Orthorhombic Ti4AlGa from first principles

Ti4AlGa was built from V2Ga (I4/mmm; itself a constructed crystal) by replacing 50% of the Ga by Al in an ordered pattern, then replacing V by Ti.

Structure relaxed by r2SCAN in the program VASP. Relaxed separately: PBEsol (VASP), the machine-learned potential PET-OMat-S and LDA (GPAW).

Computing times, on virtual CPUs of a shared AMD EPYC server
Method | k-points | One run
r2SCAN (VASP) | 10×10×9 | not given
PBEsol (VASP) | 10×10×9 | not given
LDA (GPAW) | 10×10×9 | 3.2 min on 4 CPUs
PET-OMat-S | n/a | under 1 s on 1 CPU
One run is the wall time to compute the 6-atom cell from scratch, at fixed geometry with those k-points, plus any analysis of its bands, orbitals and charges, which differs between methods.

Optical values are for the mean permittivity over polarisations, from direct transitions, broadened by 0.1 eV or more, and lack excitons, local fields and phonons. They have a k-mesh of their own (16×16×14), which can leave them a few per cent off. Free electrons have Gaussian fillings of 0.2 eV here, and an assumed damping of 0.1 eV. In tests on known metals, the reflectance of orange or red light was typically 5 points off, but up to 30 in coloured ones such as copper and gold. In tests on known crystals, the index and extinction at 193 nm were typically 0.1 off, and at times 0.6. The density of states is a broadened average over interpolated bands, and can be 20% or more from the value at the Fermi level itself.

data_Ti4AlGa
_symmetry_space_group_name_H-M 'Cmmm'
_symmetry_Int_Tables_number 65
_cell_length_a 4.504
_cell_length_b 9.703
_cell_length_c 4.506
_cell_angle_alpha 90
_cell_angle_beta 90
_cell_angle_gamma 90
loop_
_atom_site_label
_atom_site_fract_x
_atom_site_fract_y
_atom_site_fract_z
Ti1 0 0.1662 0.5
Ti2 0 0.3352 0
Ga1 0 0 0
Al1 0 0.5 0.5

At 0 K, PET-OMat-S finds no imaginary vibration in a supercell of 48 atoms.

Property | r2SCAN | PBEsol | PET-OMat-S | LDA
Formation energy (eV/atom) | −0.348 | −0.320 | −0.319 | −0.322
Volume per atom (Å³) | 16.41 | 16.04 | 16.57 | 15.56
Reflectance at 589 nm (%) | 57.7 | 58.2 | n/a | n/a
Refractive index at 589 nm | 3.36 | 3.29 | n/a | n/a
Extinction coefficient at 193 nm | 2.41 | 2.52 | n/a | n/a
Bulk modulus (GPa) | n/a | n/a | 116 | n/a
Density of states at E_F (states/eV per atom) | 0.55 | 0.66 | n/a | 0.68

It has no band gap in r2SCAN, and the states at the Fermi level are mainly Ti d.